Relaxed point defects in In2Mo3O12 (Pbcn)

Each is one defect in a periodic cell, named by the atoms that it adds and removes. Nearby atoms may have rearranged, and its site needn't be the most stable one. Unless it was free, the lattice is the bulk crystal's, which may come from another functional.

One interstitial Si atom (In8Mo12O48Si, net moment 2 μB), relaxed in r2SCAN with the lattice free:
69
Lattice="-0.0387 9.7186 0.1229 -0.0673 0.1239 9.6311 12.8705 9.7884 9.6634" pbc="T T T"
O 0.918 0.762 1.572
O 2.174 3.605 1.991
Mo 1.924 3.921 3.704
O 0.631 8.433 3.651
Mo 4.557 8.929 3.802
O 1.459 5.609 3.974
O 0.634 2.845 4.238
O 4.389 10.63 4.209
O 3.378 3.593 4.641
O 3.422 7.975 4.756
In 1.461 7.333 5.239
In 5.133 12.359 5.324
O 6.822 11.092 5.73
O 7.3 6.74 6.527
O 1.085 9.043 6.503
O 5.806 13.991 6.486
O 2.322 6.276 6.866
O 4.304 11.431 7.128
Mo 6.643 5.435 7.527
O 8.968 10.968 7.623
O 10.316 15.552 7.881
O 0.59 1.335 8.314
O 7.746 13.747 8.29
Mo 1.853 5.844 8.506
O 2.028 4.109 8.668
O 5.474 6.045 8.702
O 0.178 6.305 8.757
O 4.51 9.084 8.77
Mo 4.515 10.856 8.771
In 8.131 11.879 9.296
O 6.092 11.428 9.414
Mo 8.901 14.983 9.406
In 11.351 16.892 9.412
O 9.147 7.451 9.503
O 2.789 6.719 9.721
O 3.203 11.446 9.768
O 9.677 13.132 9.899
In 1.253 2.587 9.963
In 4.686 7.445 10.144
O 12.366 13.149 10.161
O 8.691 10.23 10.498
O 10.676 15.268 10.54
O 6.651 8.208 10.556
Mo 8.348 8.514 10.74
Si 11.015 13.649 10.82
O 7.54 14.517 10.906
O 11.762 18.163 11.005
O 5.024 5.875 11.601
O 4.127 8.798 11.719
Mo 12.612 19.206 12.163
Mo 6.373 14.634 12.259
O 8.809 8.058 12.361
O 10.824 13.388 12.372
O 11.45 10.452 12.867
O 5.878 13.099 12.982
O 7.183 5.797 13.427
O 6.149 8.543 13.759
In 11.384 12.306 13.973
In 7.96 7.529 14.292
O 9.33 12.025 14.531
O 9.7 16.081 14.698
O 8.854 9.235 15.081
Mo 8.466 10.895 15.544
O 11.329 13.88 15.467
O 11.8 10.967 15.633
O 12.347 16.529 15.599
Mo 10.921 15.536 15.815
Mo 12.711 10.045 16.819
O 11.547 18.644 17.751
